Relaxed surfaces of Ca3Ta2O8 (I41/a)

Miller indices refer to the conventional cell with roughly a = 11.8 Å, c = 10.1 Å. A slab's termination, or an adsorbate's site, needn't be the most stable one. Unless it was free, the lattice is the bulk crystal's, which may come from another functional.

A (121) slab (36 Ca, 96 O and 24 Ta atoms), relaxed in r2SCAN with the first 78 atoms held:
156
Lattice="9.6571 0 0 1.8334 15.2816 0 0 0 30.4763" pbc="T T F"
Ta 4.222 2.564 11.857
Ca 0.578 3.871 12.03
O 3.449 0.516 12.056
Ca 7.212 5.23 12.116
O 7.611 10.484 12.14
O 9.763 1.434 12.245
O 10.577 9.218 12.153
Ca 3.718 5.991 12.344
O 2.746 3.644 12.397
Ca 6.597 8.474 12.426
O 3.713 11.216 12.441
O 10.049 12.04 12.371
Ta 10.144 7.304 12.609
Ta 9.17 10.515 13.237
O 5.945 6.603 13.406
Ca 3.06 9.345 13.42
O 6.911 14.175 13.45
O 9.266 5.778 13.476
Ca 5.939 11.828 13.502
O 7.718 1.103 13.601
O 2.046 7.335 13.707
O 8.738 8.601 13.693
Ca 2.445 12.589 13.73
O 4.375 2.021 13.791
Ca 9.079 13.948 13.816
Ta 5.435 15.255 13.99
O 5.535 9.461 14.213
O 4.413 13.692 14.183
Ta 9.566 1.058 14.402
O 9.68 3.176 14.392
O 1.868 1.087 14.495
O 7.077 4.405 14.462
O 8.234 11.577 14.47
O 11.186 14.447 14.499
O 10.811 10.521 14.582
Ca 6.326 2.382 14.659
Ca 2.571 3.505 14.656
O 4.083 5.238 14.704
Ta 5.814 5.82 15.14
Ta 9.059 4.78 15.336
O 1.132 5.363 15.772
Ca 2.645 7.096 15.821
Ca 8.547 8.219 15.817
O 4.062 0.08 15.894
O 7.796 6.196 16.014
O 3.347 9.514 15.981
O 5.521 11.435 15.977
O 8.472 14.306 16.006
O 5.193 7.424 16.084
Ta 5.307 9.543 16.074
O 9.338 1.14 16.264
O 2.636 12.191 16.294
Ta 1.614 10.628 16.487
O 10.498 8.58 16.686
Ca 7.627 11.934 16.66
Ca 4.604 13.294 16.746
O 6.135 2 16.783
O 3.17 3.266 16.77
O 7.155 9.498 16.875
O 5.607 4.822 17.001
O 9.795 11.708 17.026
Ca 10.767 14.055 16.974
Ca 2.155 1.256 17.056
O 8.928 3.998 17.071
Ta 5.702 0.086 17.239
Ta 4.729 3.297 17.867
Ca 8.276 2.127 18.05
O 3.337 14.666 18.036
Ca 1.498 4.61 18.132
O 2.47 6.957 18.08
O 6.658 13.842 18.106
O 5.11 9.166 18.231
O 7.262 0.117 18.336
O 4.296 1.383 18.323
Ca 7.661 5.371 18.36
Ca 4.638 6.73 18.446
O 1.767 10.085 18.421
Ta 0.993 8.037 18.62
O 0.457 2.827 7.53
Ca 9.504 0.646 7.917
O 3.135 4.185 7.907
Ta 2.015 2.86 8.622
O 9.326 6.302 8.598
O 1.847 0.934 8.804
Ca 8.65 3.906 9.033
O 10.884 14.07 8.969
Ca 1.884 6.115 9.063
O 2.576 8.423 9.096
O 8.511 9.012 9.161
Ca 4.933 4.464 9.358
O 6.089 8.089 9.381
O 6.969 5.465 9.494
Ta 7.941 7.197 9.454
O 8.318 1.502 9.591
Ca 10.521 9.752 9.816
O 2.12 11.58 9.839
O 8.982 12.044 9.817
O 1.094 3.882 9.874
Ta 4.251 8.257 9.931
O 4.645 10.323 9.923
Ca 7.126 10.735 9.851
O 3.629 2.539 10.026
O 3.988 6.344 9.989
Ta 10.419 13.08 10.424
Ta 3.822 11.902 10.736
O 5.46 12.868 10.664
Ca 1.55 0.227 10.913
Ca 7.054 14.581 11.162
O 1.325 6.318 11.296
O 8.316 7.192 11.308
O 5.97 1.501 11.447
Ta 7.923 1.476 11.424
O 8.128 3.375 11.387
O 2.663 13.454 11.392
O 9.49 14.6 11.361
O 5.232 4.153 11.68
O 4.247 8.295 11.785
O 0.969 2.306 18.691
O 9.641 6.448 18.796
O 8.903 9.1 19.029
O 6.745 7.226 19.089
Ta 6.95 9.125 19.053
O 7.217 11.283 19.115
O 4.386 12.428 19.084
O 6.557 3.409 19.168
O 3.891 4.283 19.18
Ca 9.653 11.302 19.314
Ca 3.666 10.374 19.563
Ta 3.228 13.98 19.741
O 1.589 13.015 19.813
Ta 6.288 12.803 20.052
Ta 0.965 2.344 20.545
O 1.228 4.257 20.487
O 1.587 8.062 20.45
O 0.571 0.278 20.553
O 4.122 6.719 20.603
O 4.929 14.302 20.638
Ca 9.581 15.148 20.626
Ca 4.352 0.849 20.66
O 7.724 13.838 20.659
O 6.555 9.098 20.885
Ta 6.932 3.404 21.022
O 7.903 5.136 20.982
O 8.784 2.512 21.095
Ca 9.94 6.136 21.118
O 6.362 1.588 21.315
O 2.64 2.178 21.38
Ca 3.331 4.486 21.413
Ca 6.223 6.695 21.443
O 5.822 11.812 21.507
O 3.369 9.667 21.673
O 5.547 4.298 21.878
Ta 3.2 7.74 21.855
O 2.08 6.416 22.57
Ca 5.369 9.955 22.559
O 4.759 7.774 22.946

A (101) slab (24 Ca, 64 O and 16 Ta atoms), relaxed in r2SCAN:
104
Lattice="9.6571 0 0 -2.6079 9.2983 0 0 0 29.7845" pbc="T T F"
O 6.185 4.62 6.919
O 3.259 5.612 6.868
Ca 7.719 3.183 7.535
O 9.226 1.404 7.618
Ta 4.511 4.59 7.658
O 3.886 2.824 7.821
Ca 1.703 2.145 7.953
O 3.056 0.443 8.144
O 4.493 8.363 8.276
O 6.452 1.701 8.633
Ca 2.841 6.981 8.702
Ta 8.527 0.068 8.782
Ta 4.642 1.17 8.999
O 7.166 8.018 9.031
O 0.828 5.911 9.074
O 8.09 4.274 9.446
O 4.457 5.329 9.411
Ca -0.253 8.025 9.477
O 2.099 8.835 9.944
O 1.261 3.077 9.992
Ca 6.552 6.038 10.241
Ta 0.027 4.869 10.404
O 8.519 0.825 10.534
O 4.407 2.168 10.525
Ca 7.026 2.685 10.855
O 1.751 0.226 11.072
O -1.009 6.291 11.126
Ca 3.437 4.137 11.22
Ta 0.873 1.819 11.573
O -0.524 3.322 11.765
O 1.486 5.414 11.793
O 6.011 4.438 11.962
Ca 4.183 0.417 12.161
O 5.938 7.024 12.413
O 2.318 2.507 12.494
Ca 5.004 9.057 12.472
O 3.082 7.897 12.595
O 6.347 1.602 12.714
Ca -1.628 7.833 12.797
O 0.01 0.892 13.101
O 0.522 7.791 13.237
Ta 2.007 6.58 13.317
O 3.75 5.34 13.377
Ta 5.708 5.461 13.511
Ca -0.668 4.223 13.759
O 7.555 5.807 14.251
O 4.438 1.094 14.479
Ca 3.019 3.268 14.48
O 1.227 4.96 14.536
Ta 6.184 1.802 14.587
O 5.567 3.665 14.613
O 7.436 0.212 14.784
O 8.211 2.567 15.001
Ta -0.194 0.978 15.197
O 2.156 7.118 15.249
O -2.185 8.413 15.171
O 1.552 1.686 15.306
Ca 0.363 8.81 15.304
O 5.485 6.272 15.534
Ca 4.05 7.855 16.025
Ta 7.331 6.617 16.273
O -0.367 6.738 16.408
O 2.861 4.287 16.547
Ta 1.376 5.498 16.468
O 5.98 1.888 16.683
Ca 5.01 4.245 16.987
O 9.3 1.178 17.071
O 0.301 4.182 17.19
O 3.673 0.272 17.291
Ca 8.035 3.021 17.313
O 7.102 5.054 17.371
Ca 1.808 2.363 17.623
O 7.028 7.64 17.823
O 1.897 6.664 17.992
O 3.906 8.756 18.019
Ta 5.118 0.961 18.211
Ca -0.055 7.941 18.565
O 4.239 2.554 18.713
O 4.392 5.787 18.658
Ca 8.621 0.095 18.929
O 1.583 0.612 19.259
O 7.128 1.955 19.251
Ta 3.355 7.21 19.38
Ca 6.487 6.04 19.543
O 1.284 3.243 19.841
O 2.121 9.001 19.793
Ca 3.636 4.053 20.308
O 4.95 7.804 20.338
O -1.075 6.749 20.374
O 2.554 6.167 20.71
Ta 1.348 1.61 20.786
O 5.874 4.06 20.753
Ta 7.12 2.712 21.003
Ca 0.542 5.097 21.083
O 9.195 1.078 21.151
O 8.547 3.715 21.509
O 2.934 2.337 21.641
Ca 4.288 0.635 21.832
O -0.503 9.254 21.963
Ta -1.128 7.488 22.126
O 6.421 1.376 22.167
Ca 5.32 8.895 22.249
O 0.124 6.467 22.917
O 6.855 7.458 22.866

A (100) slab (24 Ca, 64 O and 16 Ta atoms), relaxed in r2SCAN:
104
Lattice="10.0369 0 0 0 11.6683 0 0 0 27.5844" pbc="T T F"
O 0.357 4.79 7.826
O 9.68 10.625 7.826
Ca 2.367 3.584 8.396
Ca 7.67 9.418 8.396
O 3.874 1.887 8.919
O 7.976 2.352 8.883
Ta 9.182 3.842 8.912
O 6.163 7.721 8.919
O 2.061 8.186 8.883
Ta 0.854 9.676 8.912
O 7.518 5.059 9.029
O 2.519 10.893 9.029
O 0.609 2.494 9.138
O 9.427 8.329 9.138
Ca 9.285 0.633 9.501
Ca 0.752 6.467 9.501
Ta 3.667 0.418 10.012
Ta 6.37 6.252 10.012
O 2.516 5.022 10.266
O 7.521 10.856 10.266
Ca 6.331 2.776 10.363
O 5.192 4.653 10.392
Ca 3.706 8.61 10.363
O 4.845 10.487 10.392
O 9.654 4.523 10.562
O 0.382 10.357 10.562
O 2.418 0.883 11.322
O 5.192 1.084 11.267
Ca 1.154 2.934 11.306
O 7.619 6.717 11.322
O 4.845 6.918 11.267
Ca 8.883 8.768 11.306
O 9.524 1.301 11.676
Ta 3.742 5.165 11.725
O 0.512 7.135 11.676
Ta 6.295 10.999 11.725
O 3.054 3.583 12.508
Ca 9.021 5.361 12.525
O 6.983 9.417 12.508
Ca 1.016 11.195 12.525
O 7.331 3.28 12.551
O 2.706 9.114 12.551
O 7.328 0.403 13.048
O 2.708 6.237 13.048
Ca 3.611 1.44 13.152
O 9.964 3.413 13.209
O 5.254 5.117 13.248
Ca 6.426 7.274 13.152
O 0.073 9.247 13.209
O 4.783 10.951 13.248
Ta 8.714 1.965 13.253
Ta 1.323 7.799 13.253
O 9.801 0.717 14.336
Ta 6.341 3.869 14.331
O 0.236 6.552 14.336
Ta 3.696 9.703 14.331
O 5.092 2.421 14.375
Ca 1.407 4.395 14.432
O 4.945 8.256 14.375
Ca 8.63 10.229 14.432
O 7.727 5.431 14.536
O 2.31 11.265 14.536
O 7.724 2.554 15.033
O 2.313 8.389 15.033
Ca 6.035 0.474 15.06
O 1.964 2.251 15.076
Ca 4.002 6.308 15.06
O 8.073 8.085 15.076
Ta 1.277 0.67 15.859
O 5.531 4.533 15.909
Ta 8.76 6.504 15.859
O 4.506 10.367 15.909
Ca 3.865 2.9 16.278
O 9.863 4.75 16.317
O 2.6 4.952 16.262
Ca 6.172 8.735 16.278
O 0.174 10.584 16.317
O 7.437 10.786 16.262
O 5.401 1.311 17.022
O 4.636 7.145 17.022
O 9.863 1.181 17.193
Ca 8.725 3.058 17.221
O 0.174 7.015 17.193
Ca 1.312 8.893 17.221
O 2.502 0.812 17.318
O 7.535 6.647 17.318
Ta 1.351 5.417 17.572
Ta 8.686 11.251 17.572
Ca 5.771 5.201 18.084
Ca 4.266 11.035 18.084
O 4.409 3.34 18.447
O 5.628 9.174 18.447
O 7.537 0.775 18.555
O 2.499 6.609 18.555
Ta 5.873 1.992 18.673
O 7.079 3.483 18.702
O 1.145 3.947 18.665
Ta 4.164 7.826 18.673
O 2.958 9.317 18.702
O 8.892 9.781 18.665
Ca 2.652 2.25 19.188
Ca 7.385 8.085 19.188
O 4.662 1.044 19.758
O 5.375 6.878 19.758

A (211) slab (36 Ca, 96 O and 24 Ta atoms), relaxed in r2SCAN:
156
Lattice="9.6571 0 0 -1.8334 15.2816 0 0 0 28.9902" pbc="T T F"
O 0.953 0.447 7.625
O 6.112 4.359 7.606
O 2.358 6.198 7.943
O 6.204 10.671 8.011
Ca 8.455 4.631 8.123
Ca 1.018 10.097 8.114
O -0.993 9.369 8.162
Ca 3.072 0.638 8.335
Ca 4.759 6.46 8.3
O 7.878 0.075 8.594
Ca 6.629 12.865 8.603
O 3.886 2.626 8.652
O 3.196 10.459 8.695
O 6.604 7.577 8.997
O -0.165 2.782 9.078
Ta 5.435 3.549 9.149
Ta 7.125 9.539 9.121
Ta 0.07 0.857 9.179
O 0.529 11.928 9.206
O -0.237 6.394 9.311
Ta 1.656 6.796 9.504
O 3.045 15.117 9.474
Ca 2.735 12.654 9.675
O 3.642 7.553 9.841
O 7.209 4.8 9.919
O 1.455 8.719 9.86
O -1.469 14.031 9.881
O 4.464 4.791 10.096
O 7.676 11.288 10.139
Ta 6.668 0.085 10.158
O 1.76 1.052 10.165
O 5.034 13.448 10.168
O 6.258 2.218 10.254
Ta 3.549 9.531 10.291
Ca 2.309 3.287 10.459
O 5.409 9.764 10.567
Ta 7.654 6.597 10.654
Ta -0.508 12.566 10.678
O 8.436 0.896 10.882
O 1.969 5.613 10.947
O 7.934 8.522 10.959
Ca 8.475 3.262 11.187
O 1.122 13.494 11.185
O 3.006 11.081 11.259
Ca 0.205 9.326 11.588
Ca 5.777 11.891 11.635
Ca 3.49 0.222 11.754
Ca 4.065 6.241 11.835
O 6.23 6.628 11.901
O 8.744 5.785 11.964
O 6.011 0.209 12.08
O 3.481 8.603 12.225
O -0.045 11.359 12.252
O 0.802 3.061 12.357
O 7.79 13.015 12.395
O 3.342 2.357 12.46
Ca 7.649 15.188 12.501
Ca 5.558 2.56 12.693
Ca 6.088 8.758 12.689
Ca 2.081 12.364 12.909
Ca 1.069 5.749 13.052
O 4.558 12.992 13.224
O 7.645 3.128 13.269
O 0.93 8.218 13.324
O 6.705 10.775 13.387
O 1.756 0.352 13.458
O 4.911 4.571 13.582
Ta 1.873 2.343 13.721
Ca 7.244 5.58 13.889
Ta -1.403 11.765 13.882
O 2.422 14.647 14.025
Ta 4.387 14.676 14.017
O 3.111 6.667 14.129
Ta 2.921 8.786 14.069
O 8.073 0.169 14.24
O 2.78 10.683 14.155
O 7.592 8.048 14.262
O 2.318 4.061 14.518
O 0.29 12.912 14.473
O 4.673 8.925 14.728
O 6.025 1.522 14.75
O -0.172 6.29 14.835
Ta -0.313 8.187 14.921
O -0.504 10.306 14.862
O 0.186 2.326 14.965
Ta 7.878 2.297 14.974
Ta 4.011 5.208 15.108
Ca 5.021 11.393 15.101
Ta 0.735 14.63 15.269
O 7.354 12.402 15.409
O 2.685 1.34 15.532
O 5.56 6.199 15.604
O 1.678 8.755 15.666
O 4.62 13.845 15.721
O 7.707 3.981 15.767
Ca 1.539 11.224 15.939
Ca 0.527 4.609 16.081
Ca 6.177 8.215 16.301
Ca 6.707 14.413 16.297
Ca 4.616 1.785 16.489
O -0.734 14.616 16.531
O 4.475 3.958 16.595
O 1.806 13.912 16.634
O 2.653 5.614 16.738
O -0.873 8.37 16.766
O 8.087 1.482 16.91
O 3.521 11.188 17.026
O 6.035 10.345 17.089
Ca 0.951 1.469 17.236
Ca 8.2 10.732 17.155
Ca 6.488 5.082 17.355
Ca 2.403 7.647 17.402
O -0.398 5.892 17.731
O 1.486 3.479 17.806
Ca 3.79 13.711 17.803
O 4.331 8.451 18.031
O 0.639 11.36 18.043
O 5.662 0.795 18.108
Ta 3.115 4.408 18.312
Ta 4.611 10.376 18.336
O 6.856 7.209 18.423
Ca 0.299 13.686 18.532
Ta 8.716 7.442 18.7
O 6.007 14.755 18.737
O 2.682 0.64 18.826
Ta 7.43 1.606 18.832
O 7.231 3.525 18.822
O 4.589 5.685 18.852
O 7.802 12.182 18.894
O 4.077 2.942 19.109
O 1.153 8.254 19.131
O -1.034 9.421 19.15
O 5.056 12.173 19.071
Ca -0.127 4.319 19.315
O 9.22 1.856 19.517
Ta 0.952 10.177 19.486
O 2.845 10.579 19.68
Ta 4.372 0.835 19.811
O 2.079 5.045 19.784
Ta 6.83 13.424 19.841
Ta 5.14 7.434 19.869
O 2.773 14.191 19.912
O 5.661 9.396 19.993
O -0.588 6.514 20.296
O -1.278 14.347 20.338
O 6.221 1.617 20.397
Ca 5.636 4.108 20.387
Ca 1.369 1.053 20.655
Ca 7.506 10.513 20.69
O 3.601 7.604 20.828
Ca 1.59 6.876 20.876
Ca 3.81 12.342 20.867
O 6.061 6.302 20.979
O 0.25 10.775 21.047
O 3.489 1.245 21.365
O 6.153 12.614 21.384
